Relaxed structures: Fd-3m ZnRh2O4(110) on Fm-3m HfO2(110)

1 cell of ZnRh2O4(110) on 3 of HfO2(110), with [1-10] along [1-1-2]; the film is strained by +2.6% and +2.6% in the plane and −2.3% along its normal. The learned potential PET-MAD placed the film on the substrate, for up to three pairs of terminations. DFT then relaxed up to 6 Å on each side of the interface, with the rest of the substrate held and the rest of the film rigid, and the same atoms of each slab alone.

The interface (33 Hf, 130 O, 32 Rh and 16 Zn atoms), relaxed in r2SCAN+rVV10:
211
Lattice="3.5624 5.0379 0 -7.1247 5.0379 0 0 0 56" pbc="T T F"
O -5.343 3.824 6.691
O -1.781 3.824 6.691
O 1.782 3.824 6.691
O -5.343 6.25 6.693
O -1.781 6.25 6.693
O 1.782 6.25 6.693
Hf -3.561 5.034 6.948
Hf 0.001 5.034 6.948
Hf -3.561 10.072 6.948
Hf -1.779 2.517 8.345
Hf -5.342 7.554 8.345
Hf -1.779 7.554 8.345
O 0.001 1.262 8.518
O -3.56 3.763 8.517
O 0.002 3.763 8.517
O -3.561 6.3 8.518
O 0.001 6.3 8.518
O -3.56 8.801 8.517
O -1.78 1.262 10.298
O -5.343 3.783 10.297
O -1.781 3.783 10.297
O 1.782 3.783 10.297
O -5.343 6.3 10.298
O -1.78 6.3 10.298
Hf -0.001 0 10.369
Hf -3.563 5.038 10.369
Hf -0.001 5.038 10.369
O 0 1.26 12.083
Hf -1.781 2.519 12.083
Hf 1.781 2.519 12.083
O -3.562 3.778 12.083
O 0 3.779 12.083
O -3.562 6.297 12.083
O 0 6.297 12.083
Hf -1.781 7.557 12.083
O -3.562 8.816 12.083
Hf 0 0 13.864
O -1.781 1.259 13.864
O -5.344 3.778 13.864
O -1.781 3.778 13.864
O 1.781 3.779 13.864
Hf -3.562 5.038 13.864
Hf 0 5.038 13.864
O -5.343 6.297 13.864
O -1.781 6.297 13.864
O 0 1.26 15.646
Hf -1.781 2.519 15.646
Hf 1.781 2.519 15.646
O -3.562 3.778 15.646
O 0 3.779 15.646
O -3.562 6.297 15.646
O 0 6.297 15.646
Hf -1.781 7.557 15.646
O -3.562 8.816 15.646
Hf 0 0 17.427
O -1.781 1.259 17.427
O -5.344 3.778 17.427
O -1.781 3.778 17.427
O 1.781 3.779 17.427
Hf -3.562 5.038 17.427
Hf 0 5.038 17.427
O -5.343 6.297 17.427
O -1.781 6.297 17.427
O 0 1.26 19.208
Hf -1.781 2.519 19.208
Hf 1.781 2.519 19.208
O -3.562 3.778 19.208
O 0 3.779 19.208
O -3.562 6.297 19.208
O 0 6.297 19.208
Hf -1.781 7.557 19.208
O -3.562 8.816 19.208
O -1.775 5.988 20.669
O 1.809 3.624 20.947
Hf -3.511 5.059 20.953
Hf -0.02 5.053 21.011
Hf -3.557 9.973 20.98
O -1.638 3.605 21.124
O -5.391 6.128 21.101
O 1.793 6.148 21.053
O -1.926 8.58 21.058
O -0.277 6.404 22.638
O -3.368 6.469 22.586
O -3.647 3.882 22.708
Hf -5.285 7.604 22.738
Hf -2.01 2.407 22.763
O -3.654 9.034 22.989
O -0.075 1.572 23.053
Hf -1.827 7.781 23.104
O 0.832 4.219 23.224
O -1.557 4.148 23.958
Hf -3.448 5.164 24.343
O -5.296 4.142 24.565
O -4.962 6.643 24.559
O -2.579 1.944 24.684
Hf -6.856 5.365 24.711
Hf -0.012 5.264 24.796
O -1.851 6.493 24.894
O 2.058 4.699 25.658
O 0.03 2.117 25.823
Rh -1.67 3.258 25.845
Zn 1.863 2.824 26.112
O -3.251 4.409 26.172
O -0.637 4.736 26.863
Rh -2.375 5.914 27.112
Rh -0.684 0.888 27.264
O -6.125 4.803 27.264
O -4.021 7.117 27.342
O -2.155 2.218 27.402
O 0.314 2.014 28.623
Zn 0.231 4.082 28.595
Rh -5.061 5.955 28.647
O -1.634 7.249 28.603
Rh -3.269 8.489 28.648
Zn -3.352 2.92 28.692
O 2.181 4.677 28.71
O -3.244 4.958 28.669
O -6.06 4.783 30.004
O -4.06 7.161 30.017
Rh -0.612 0.946 30.128
Rh -2.357 6.017 30.109
O -0.681 4.809 30.203
O -2.287 2.157 30.256
O 0.147 2.202 31.579
Rh -1.477 3.483 31.578
Zn -5.018 4.092 31.578
O -3.104 4.763 31.578
O 2.048 4.903 31.579
Rh 0.301 6.003 31.579
O -1.447 7.098 31.577
Zn -5.063 7.91 31.578
O -2.276 2.156 32.941
O -0.68 4.811 32.942
Rh -0.59 0.963 33.047
Rh -2.369 5.999 33.049
O -6.026 4.811 33.153
O -4.056 7.192 33.154
O 0.334 2.06 34.516
Zn -3.282 2.872 34.516
Zn 0.326 4.092 34.517
O 2.24 4.763 34.516
O -3.296 4.903 34.518
Rh -5.043 6.003 34.517
O -1.634 7.24 34.517
Rh -3.258 8.521 34.516
O -6.024 4.811 35.88
O -4.057 7.194 35.879
Rh -0.588 0.961 35.987
Rh -2.371 6.001 35.985
O -2.274 2.154 36.093
O -0.682 4.811 36.091
O 0.147 2.202 37.455
Rh -1.477 3.483 37.455
Zn -5.018 4.092 37.455
O -3.104 4.763 37.454
O 2.048 4.903 37.456
Rh 0.301 6.003 37.455
O -1.447 7.098 37.454
Zn -5.063 7.91 37.455
O -2.276 2.156 38.817
O -0.68 4.811 38.818
Rh -0.59 0.963 38.923
Rh -2.369 5.999 38.926
O -6.026 4.811 39.03
O -4.056 7.192 39.031
O 0.334 2.06 40.392
Zn -3.282 2.872 40.393
Zn 0.326 4.092 40.393
O 2.24 4.763 40.393
O -3.296 4.903 40.394
Rh -5.043 6.003 40.393
O -1.634 7.24 40.394
Rh -3.258 8.521 40.393
O -6.024 4.811 41.757
O -4.057 7.194 41.756
Rh -0.588 0.961 41.864
Rh -2.371 6.001 41.862
O -2.274 2.154 41.969
O -0.682 4.811 41.968
O 0.147 2.202 43.332
Rh -1.477 3.483 43.331
Zn -5.018 4.092 43.331
O -3.104 4.763 43.331
O 2.048 4.903 43.332
Rh 0.301 6.003 43.332
O -1.447 7.098 43.33
Zn -5.063 7.91 43.331
O -2.277 2.159 44.686
O -0.679 4.806 44.695
Rh -0.578 0.981 44.798
Rh -2.377 5.977 44.795
O -6.035 4.825 44.885
O -4.061 7.169 44.911
O 0.371 2.107 46.243
O -3.309 4.845 46.244
Rh -3.284 8.506 46.246
Zn -3.265 2.836 46.265
Zn 0.318 4.104 46.322
O 2.284 4.805 46.272
Rh -5.03 6.007 46.268
O -1.689 7.184 46.301
O -6.105 4.876 47.637
O -3.979 7.133 47.592
Rh -0.687 1.027 47.732
Rh -2.333 5.914 47.724
O -2.361 2.144 47.84
O -0.644 4.822 47.875
Zn -2.039 8.542 48.707
Rh 0.318 5.982 49.106
O 2.042 5.212 49.197
O -1.515 6.929 49.262

The strained slab of Fd-3m ZnRh2O4(110) alone (64 O, 32 Rh and 16 Zn atoms), relaxed in r2SCAN+rVV10:
112
Lattice="3.5624 5.0379 0 -7.1247 5.0379 0 0 0 38.4" pbc="T T F"
O 0.047 2.138 7.444
O -2.871 4.826 7.514
Rh -1.507 3.52 7.588
Zn -5.378 7.208 7.964
O -2.221 2.192 8.8
O -0.655 4.728 8.837
Rh -0.629 0.983 8.943
Rh -2.242 5.959 8.925
O -3.925 7.176 9.037
O -6.048 4.886 9.078
Zn -3.223 2.891 10.342
O 0.361 2.042 10.364
Zn 0.342 4.115 10.403
O 2.245 4.739 10.438
O -3.205 4.969 10.388
Rh -4.99 5.999 10.412
O -1.548 7.325 10.436
Rh -3.198 8.562 10.397
O -5.991 4.829 11.758
O -3.976 7.212 11.772
Rh -0.55 0.975 11.864
Rh -2.297 6.042 11.858
O -2.218 2.182 11.964
O -0.621 4.835 11.974
O 0.207 2.227 13.323
Rh -1.417 3.508 13.322
Zn -4.958 4.117 13.322
O -3.044 4.788 13.322
O 2.107 4.928 13.323
Rh 0.361 6.027 13.323
O -1.387 7.122 13.321
Zn -5.003 7.934 13.322
O -2.216 2.181 14.685
O -0.621 4.836 14.686
Rh -0.531 0.988 14.791
Rh -2.31 6.024 14.793
O -5.966 4.836 14.897
O -3.996 7.217 14.898
O 0.394 2.084 16.259
Zn -3.222 2.896 16.26
Zn 0.385 4.117 16.261
O 2.299 4.788 16.26
O -3.236 4.928 16.262
Rh -4.983 6.027 16.261
O -1.574 7.265 16.261
Rh -3.198 8.546 16.26
O -5.964 4.836 17.624
O -3.998 7.219 17.623
Rh -0.528 0.986 17.731
Rh -2.312 6.026 17.729
O -2.215 2.179 17.837
O -0.623 4.836 17.835
O 0.207 2.227 19.199
Rh -1.417 3.508 19.198
Zn -4.958 4.117 19.199
O -3.044 4.788 19.198
O 2.107 4.928 19.2
Rh 0.361 6.027 19.199
O -1.387 7.122 19.198
Zn -5.003 7.934 19.198
O -2.216 2.181 20.561
O -0.621 4.836 20.562
Rh -0.531 0.988 20.667
Rh -2.31 6.024 20.67
O -5.966 4.836 20.773
O -3.996 7.217 20.775
O 0.394 2.084 22.136
Zn -3.222 2.896 22.137
Zn 0.385 4.117 22.137
O 2.299 4.788 22.137
O -3.236 4.928 22.138
Rh -4.983 6.027 22.137
O -1.574 7.265 22.137
Rh -3.198 8.546 22.137
O -5.964 4.836 23.5
O -3.998 7.219 23.5
Rh -0.528 0.986 23.608
Rh -2.312 6.026 23.605
O -2.215 2.179 23.713
O -0.623 4.836 23.712
O 0.207 2.227 25.076
Rh -1.417 3.508 25.075
Zn -4.958 4.117 25.075
O -3.044 4.788 25.075
O 2.107 4.928 25.076
Rh 0.361 6.027 25.076
O -1.387 7.122 25.074
Zn -5.003 7.934 25.075
O -2.217 2.184 26.43
O -0.62 4.831 26.439
Rh -0.518 1.006 26.542
Rh -2.317 6.002 26.539
O -5.975 4.85 26.629
O -4.001 7.194 26.655
O 0.431 2.132 27.987
Zn -3.206 2.861 28.009
O 2.344 4.83 28.016
O -3.25 4.87 27.988
Rh -4.971 6.032 28.012
O -1.63 7.209 28.045
Rh -3.224 8.531 27.99
Zn 0.378 4.129 28.066
O -3.919 7.158 29.336
O -6.045 4.901 29.381
Rh -0.627 1.052 29.476
Rh -2.273 5.939 29.468
O -2.301 2.169 29.584
O -0.585 4.847 29.619
Zn -1.98 8.567 30.451
Rh 0.378 6.006 30.85
O 2.101 5.237 30.941
O -1.455 6.954 31.006

The interface (33 Hf, 130 O, 32 Rh and 16 Zn atoms), relaxed in r2SCAN+rVV10:
211
Lattice="3.5624 5.0379 0 -7.1247 5.0379 0 0 0 56" pbc="T T F"
O -5.343 3.824 6.512
O -1.781 3.824 6.512
O 1.782 3.824 6.512
O -5.343 6.25 6.515
O -1.781 6.25 6.515
O 1.782 6.25 6.515
Hf -3.561 5.034 6.77
Hf 0.001 5.034 6.77
Hf -3.561 10.072 6.77
Hf -1.779 2.517 8.167
Hf -5.342 7.554 8.167
Hf -1.779 7.554 8.167
O 0.001 1.262 8.339
O -3.56 3.763 8.338
O 0.002 3.763 8.338
O -3.561 6.3 8.339
O 0.001 6.3 8.339
O -3.56 8.801 8.338
O -1.78 1.262 10.119
O -5.343 3.783 10.119
O -1.781 3.783 10.119
O 1.782 3.783 10.119
O -5.343 6.3 10.119
O -1.78 6.3 10.119
Hf -0.001 0 10.191
Hf -3.563 5.038 10.191
Hf -0.001 5.038 10.191
O 0 1.26 11.905
Hf -1.781 2.519 11.905
Hf 1.781 2.519 11.905
O -3.562 3.778 11.905
O 0 3.779 11.905
O -3.562 6.297 11.905
O 0 6.297 11.905
Hf -1.781 7.557 11.905
O -3.562 8.816 11.905
Hf 0 0 13.686
O -1.781 1.259 13.686
O -5.344 3.778 13.686
O -1.781 3.778 13.686
O 1.781 3.779 13.686
Hf -3.562 5.038 13.686
Hf 0 5.038 13.686
O -5.343 6.297 13.686
O -1.781 6.297 13.686
O 0 1.26 15.467
Hf -1.781 2.519 15.467
Hf 1.781 2.519 15.467
O -3.562 3.778 15.467
O 0 3.779 15.467
O -3.562 6.297 15.467
O 0 6.297 15.467
Hf -1.781 7.557 15.467
O -3.562 8.816 15.467
Hf 0 0 17.248
O -1.781 1.259 17.248
O -5.344 3.778 17.248
O -1.781 3.778 17.248
O 1.781 3.779 17.248
Hf -3.562 5.038 17.248
Hf 0 5.038 17.248
O -5.343 6.297 17.248
O -1.781 6.297 17.248
O 0 1.26 19.029
Hf -1.781 2.519 19.029
Hf 1.781 2.519 19.029
O -3.562 3.778 19.029
O 0 3.779 19.029
O -3.562 6.297 19.029
O 0 6.297 19.029
Hf -1.781 7.557 19.029
O -3.562 8.816 19.029
O 1.8 3.983 20.681
Hf 0.018 5.029 20.738
O -1.698 1.417 20.841
Hf -3.562 5.121 20.774
O -1.835 6.458 20.804
Hf -3.558 10.069 20.829
O -5.263 3.921 20.925
O -1.853 3.916 20.88
O -5.402 6.478 20.885
O 0.065 3.653 22.401
O -0.022 6.208 22.463
O -3.59 8.631 22.512
Hf -1.762 2.495 22.649
O -3.562 6.152 22.623
Hf -1.825 7.487 22.747
O -0.106 1.104 22.796
Hf -5.308 7.494 22.801
O -3.489 3.619 22.918
Hf 0.017 4.973 24.08
O 1.818 3.933 24.369
Hf -3.712 4.978 24.388
O -1.821 5.955 24.427
O -1.944 8.762 24.448
Hf -3.521 10.004 24.433
O -0.998 3.332 24.506
O -5.245 6.262 24.463
O 1.194 6.482 24.592
Rh -1.658 2.448 26.072
O -3.231 3.834 26.136
O -0.29 0.93 26.166
O -0.886 3.866 27.488
Rh -2.525 5.197 27.492
Zn -6.014 5.765 27.499
O -4.13 6.391 27.523
Rh -0.813 7.727 27.487
O -2.455 8.793 27.521
O 0.916 6.555 27.605
Zn 0.83 4.662 27.801
O -3.303 3.824 28.825
O -1.752 6.529 28.824
Rh -3.429 7.702 28.856
Rh -1.638 2.646 28.952
O 2.034 3.844 29.039
O 0.045 1.49 29.071
Rh 1.045 2.66 30.396
O -0.688 3.789 30.386
Zn -4.366 4.595 30.39
Rh 2.83 5.182 30.394
Zn -0.722 5.803 30.406
O 1.188 6.442 30.41
O -4.345 6.592 30.389
O -2.682 8.942 30.375
O 0.06 1.476 31.739
O 2.027 3.859 31.738
Rh -1.629 2.664 31.846
Rh -3.412 7.704 31.844
O -3.315 3.857 31.951
O -1.723 6.514 31.95
O -0.893 3.905 33.314
Zn 1.021 4.575 33.313
Rh -2.517 5.186 33.313
Zn -6.058 5.795 33.314
O -4.144 6.466 33.313
O 1.007 6.606 33.315
Rh -0.74 7.706 33.314
O -2.487 8.801 33.312
O -3.317 3.859 34.676
O -1.721 6.514 34.677
Rh -1.631 2.666 34.782
Rh -3.41 7.702 34.785
O 0.058 1.477 34.888
O 2.029 3.857 34.89
Rh 1.042 2.668 36.252
O -0.706 3.763 36.251
Zn -4.322 4.575 36.252
Rh 2.827 5.186 36.252
Zn -0.715 5.795 36.252
O 1.199 6.466 36.251
O -4.336 6.606 36.253
O -2.674 8.943 36.252
O 0.06 1.476 37.615
O 2.027 3.859 37.614
Rh -1.629 2.664 37.723
Rh -3.412 7.704 37.72
O -3.315 3.857 37.828
O -1.723 6.514 37.827
O -0.893 3.905 39.191
Zn 1.021 4.575 39.19
Rh -2.517 5.186 39.19
Zn -6.058 5.795 39.19
O -4.144 6.466 39.19
O 1.007 6.606 39.191
Rh -0.74 7.706 39.19
O -2.487 8.801 39.189
O -3.317 3.859 40.553
O -1.721 6.514 40.554
Rh -1.631 2.666 40.659
Rh -3.41 7.702 40.661
O 0.058 1.477 40.765
O 2.029 3.857 40.766
Rh 1.042 2.668 42.129
O -0.706 3.763 42.127
Zn -4.322 4.575 42.128
Rh 2.827 5.186 42.128
Zn -0.715 5.795 42.128
O 1.199 6.466 42.128
O -4.336 6.606 42.129
O -2.674 8.943 42.129
O 0.06 1.476 43.492
O 2.027 3.859 43.491
Rh -1.629 2.664 43.599
Rh -3.412 7.704 43.597
O -3.315 3.857 43.704
O -1.723 6.514 43.703
Zn -6.088 5.818 45.045
O -0.903 3.906 45.064
Zn 0.981 4.598 45.059
Rh -2.509 5.186 45.059
O -4.146 6.467 45.065
O 1.007 6.604 45.066
Rh -0.736 7.694 45.06
O -2.487 8.811 45.066
O -3.308 3.854 46.427
O -1.73 6.516 46.407
Rh -3.404 7.7 46.507
O 0.039 1.487 46.631
Rh -1.627 2.663 46.591
O 2.061 3.839 46.602
Zn -4.489 4.684 47.649
O -0.606 3.761 47.917
O 1.239 6.372 47.912
Rh 1.036 2.679 47.986
Rh 2.808 5.186 47.985
O -4.33 6.583 47.987
O -2.662 8.942 47.991
Zn -0.629 5.737 48.092
O 2.177 3.75 49.223
Rh -3.194 7.545 49.342
O -1.693 6.493 49.499

The strained slab of Fd-3m ZnRh2O4(110) alone (64 O, 32 Rh and 16 Zn atoms), relaxed in r2SCAN+rVV10:
112
Lattice="3.5624 5.0379 0 -7.1247 5.0379 0 0 0 38.4" pbc="T T F"
O 0.106 1.436 7.448
Rh -1.383 2.487 7.623
O -3.128 3.721 7.69
Zn -5.961 5.725 8.87
O -0.885 3.906 8.967
Rh -2.551 5.166 8.964
O -4.096 6.375 9.016
O 1.008 6.583 8.967
Rh -0.734 7.734 8.963
O -2.389 8.789 9.017
Zn 0.83 4.701 9.307
O -3.263 3.818 10.348
O -1.753 6.528 10.309
Rh -3.407 7.697 10.33
Rh -1.607 2.646 10.434
O 0.062 1.466 10.525
O 2.031 3.853 10.506
Rh 1.054 2.648 11.866
O -0.681 3.778 11.866
Zn -4.36 4.593 11.87
Rh 2.842 5.175 11.867
Zn -0.742 5.812 11.873
O 1.197 6.433 11.866
O -4.333 6.594 11.859
O -2.675 8.938 11.86
O 0.066 1.467 13.217
O 2.033 3.85 13.216
Rh -1.623 2.656 13.325
Rh -3.406 7.696 13.322
O -3.309 3.848 13.43
O -1.717 6.506 13.429
O -0.887 3.896 14.793
Zn 1.027 4.566 14.792
Rh -2.511 5.177 14.792
Zn -6.053 5.786 14.792
O -4.139 6.457 14.792
O 1.013 6.597 14.793
Rh -0.734 7.697 14.792
O -2.482 8.792 14.791
O -3.311 3.85 16.155
O -1.715 6.505 16.156
Rh -1.625 2.658 16.261
Rh -3.404 7.694 16.263
O 0.064 1.468 16.367
O 2.034 3.848 16.368
Rh 1.047 2.659 17.731
O -0.7 3.754 17.729
Zn -4.317 4.566 17.73
Rh 2.832 5.177 17.73
Zn -0.709 5.786 17.73
O 1.205 6.457 17.73
O -4.33 6.597 17.731
O -2.669 8.934 17.731
O 0.066 1.467 19.094
O 2.033 3.85 19.093
Rh -1.623 2.656 19.201
Rh -3.406 7.696 19.199
O -3.309 3.848 19.306
O -1.717 6.506 19.305
O -0.887 3.896 20.669
Zn 1.027 4.566 20.668
Rh -2.511 5.177 20.668
Zn -6.053 5.786 20.669
O -4.139 6.457 20.668
O 1.013 6.597 20.67
Rh -0.734 7.697 20.669
O -2.482 8.792 20.667
O -3.311 3.85 22.031
O -1.715 6.505 22.032
Rh -1.625 2.658 22.137
Rh -3.404 7.694 22.139
O 0.064 1.468 22.243
O 2.034 3.848 22.245
Rh 1.047 2.659 23.607
O -0.7 3.754 23.606
Zn -4.317 4.566 23.607
Rh 2.832 5.177 23.607
Zn -0.709 5.786 23.607
O 1.205 6.457 23.606
O -4.33 6.597 23.608
O -2.669 8.934 23.607
O 0.066 1.467 24.97
O 2.033 3.85 24.969
Rh -1.623 2.656 25.078
Rh -3.406 7.696 25.075
O -3.309 3.848 25.183
O -1.717 6.506 25.181
O -0.897 3.898 26.543
Zn 0.986 4.589 26.538
Rh -2.503 5.178 26.538
Zn -6.082 5.809 26.524
O -4.14 6.458 26.544
O 1.012 6.596 26.545
Rh -0.73 7.685 26.539
O -2.482 8.802 26.544
O -3.302 3.845 27.905
O -1.724 6.507 27.886
Rh -3.399 7.691 27.986
O 0.044 1.478 28.109
Rh -1.621 2.654 28.07
O 2.066 3.83 28.081
Zn -4.483 4.675 29.127
O -0.6 3.752 29.395
O 1.244 6.363 29.391
Rh 1.042 2.67 29.464
Rh 2.814 5.177 29.464
O -4.324 6.574 29.465
O -2.656 8.934 29.47
Zn -0.624 5.728 29.571
O 2.183 3.742 30.702
Rh -3.189 7.536 30.821
O -1.687 6.484 30.977

The interface (33 Hf, 130 O, 32 Rh and 16 Zn atoms), relaxed in r2SCAN+rVV10:
211
Lattice="3.5624 5.0379 0 -7.1247 5.0379 0 0 0 57.6" pbc="T T F"
O -5.343 3.824 7.213
O -1.781 3.824 7.213
O 1.782 3.824 7.213
O -5.343 6.25 7.216
O -1.781 6.25 7.216
O 1.782 6.25 7.216
Hf -3.561 5.034 7.471
Hf 0.001 5.034 7.471
Hf -3.561 10.072 7.471
Hf -1.779 2.517 8.868
Hf -5.342 7.554 8.868
Hf -1.779 7.554 8.868
O 0.001 1.262 9.04
O -3.56 3.763 9.039
O 0.002 3.763 9.039
O -3.561 6.3 9.04
O 0.001 6.3 9.04
O -3.56 8.801 9.039
O -1.78 1.262 10.82
O -5.343 3.783 10.82
O -1.781 3.783 10.82
O 1.782 3.783 10.82
O -5.343 6.3 10.82
O -1.78 6.3 10.82
Hf -0.001 0 10.892
Hf -3.563 5.038 10.892
Hf -0.001 5.038 10.892
O 0 1.26 12.606
Hf -1.781 2.519 12.606
Hf 1.781 2.519 12.606
O -3.562 3.778 12.606
O 0 3.779 12.606
O -3.562 6.297 12.606
O 0 6.297 12.606
Hf -1.781 7.557 12.606
O -3.562 8.816 12.606
Hf 0 0 14.387
O -1.781 1.259 14.387
O -5.344 3.778 14.387
O -1.781 3.778 14.387
O 1.781 3.779 14.387
Hf -3.562 5.038 14.387
Hf 0 5.038 14.387
O -5.343 6.297 14.387
O -1.781 6.297 14.387
O 0 1.26 16.168
Hf -1.781 2.519 16.168
Hf 1.781 2.519 16.168
O -3.562 3.778 16.168
O 0 3.779 16.168
O -3.562 6.297 16.168
O 0 6.297 16.168
Hf -1.781 7.557 16.168
O -3.562 8.816 16.168
Hf 0 0 17.949
O -1.781 1.259 17.949
O -5.344 3.778 17.949
O -1.781 3.778 17.949
O 1.781 3.779 17.949
Hf -3.562 5.038 17.949
Hf 0 5.038 17.949
O -5.343 6.297 17.949
O -1.781 6.297 17.949
O 0 1.26 19.73
Hf -1.781 2.519 19.73
Hf 1.781 2.519 19.73
O -3.562 3.778 19.73
O 0 3.779 19.73
O -3.562 6.297 19.73
O 0 6.297 19.73
Hf -1.781 7.557 19.73
O -3.562 8.816 19.73
O -1.828 6.069 21.414
Hf -3.533 10.013 21.444
O 1.784 3.611 21.505
Hf -3.562 4.987 21.468
O -1.776 8.613 21.522
O -1.724 3.566 21.58
Hf -0.06 5.028 21.551
O -5.352 6.151 21.578
O 1.816 6.104 21.657
O -3.517 9.094 23.23
Hf 1.858 2.646 23.308
O -3.568 3.892 23.262
O -0.209 6.462 23.304
Hf -1.849 2.405 23.445
O 0.132 3.978 23.411
O -3.573 6.412 23.393
Hf -1.863 7.694 23.544
O 0.144 1.554 23.668
O 1.607 5.88 24.804
Hf -3.514 4.985 24.933
O -1.855 3.676 25.097
O -5.281 3.827 25.148
Hf -0.211 5.045 25.088
O -4.581 8.473 25.133
Hf -0.009 0.185 25.209
O -1.852 6.211 25.304
O -5.222 6.107 25.644
Rh -4.906 7.59 26.801
O 0.682 3.837 26.898
O -0.712 1.057 26.984
Rh -0.276 2.605 28.246
Rh 1.524 5.151 28.224
O -0.082 6.399 28.244
O -1.982 3.732 28.27
O -4.044 8.858 28.292
O -5.648 6.548 28.422
Zn -5.92 4.661 28.62
Zn -1.693 5.544 28.748
O -1.247 1.425 29.585
Rh -2.941 2.633 29.647
O 0.629 3.877 29.614
O -4.632 3.836 29.818
O -3.051 6.5 29.843
Rh -4.761 7.7 29.776
Zn -0.271 0.761 31.208
O -2.229 3.893 31.171
Zn -0.323 4.565 31.213
Rh -3.845 5.167 31.194
O -5.481 6.434 31.221
O -0.325 6.582 31.178
Rh -2.057 7.693 31.196
O -3.792 8.826 31.204
O -4.641 3.848 32.544
O -3.045 6.503 32.544
Rh -2.955 2.655 32.65
Rh -4.734 7.691 32.652
O -1.266 1.466 32.756
O 0.705 3.846 32.757
Rh -0.282 2.657 34.12
O -2.03 3.752 34.118
Zn -5.646 4.564 34.119
Rh 1.503 5.175 34.119
Zn -2.039 5.784 34.119
O -0.125 6.455 34.119
O -5.66 6.595 34.12
O -3.998 8.932 34.12
O -1.264 1.465 35.483
O 0.703 3.848 35.482
Rh -2.953 2.653 35.59
Rh -4.736 7.693 35.588
O -4.639 3.846 35.695
O -3.047 6.503 35.694
Zn -0.258 0.746 37.058
O -2.217 3.894 37.058
Zn -0.303 4.564 37.057
Rh -3.841 5.175 37.057
O -5.468 6.455 37.057
O -0.317 6.595 37.059
Rh -2.064 7.695 37.058
O -3.811 8.79 37.056
O -4.641 3.848 38.42
O -3.045 6.503 38.421
Rh -2.955 2.655 38.526
Rh -4.734 7.691 38.528
O -1.266 1.466 38.632
O 0.705 3.846 38.634
Rh -0.282 2.657 39.996
O -2.03 3.752 39.995
Zn -5.646 4.564 39.996
Rh 1.503 5.175 39.995
Zn -2.039 5.784 39.996
O -0.125 6.455 39.995
O -5.66 6.595 39.997
O -3.998 8.932 39.996
O -1.264 1.465 41.359
O 0.703 3.848 41.358
Rh -2.953 2.653 41.467
Rh -4.736 7.693 41.464
O -4.639 3.846 41.572
O -3.047 6.503 41.57
Zn -0.258 0.746 42.934
O -2.217 3.894 42.935
Zn -0.303 4.564 42.934
Rh -3.841 5.175 42.934
O -5.468 6.455 42.933
O -0.317 6.595 42.935
Rh -2.064 7.695 42.934
O -3.811 8.79 42.933
O -4.641 3.848 44.297
O -3.045 6.503 44.298
Rh -2.955 2.655 44.403
Rh -4.734 7.691 44.405
O -1.266 1.466 44.509
O 0.705 3.846 44.51
Rh -0.283 2.654 45.859
O -2.039 3.756 45.884
Zn -5.617 4.537 45.864
Rh 1.502 5.177 45.859
Zn -2.058 5.799 45.85
O -0.124 6.465 45.884
O -5.672 6.58 45.86
O -3.999 8.948 45.859
O -1.251 1.453 47.226
O 0.701 3.851 47.231
Rh -2.95 2.654 47.362
O -4.629 3.842 47.45
O -3.047 6.498 47.424
Rh -4.721 7.681 47.352
Zn 0.097 0.497 48.278
Zn -0.509 4.705 48.45
O -5.418 6.393 48.696
O -3.741 8.768 48.7
O -2.195 3.859 48.841
Rh -3.832 5.204 48.841
O -0.268 6.58 48.843
Rh -2.089 7.671 48.84
O -2.865 6.369 50.01
O -4.622 3.832 50.119
Rh -3.074 2.729 50.36
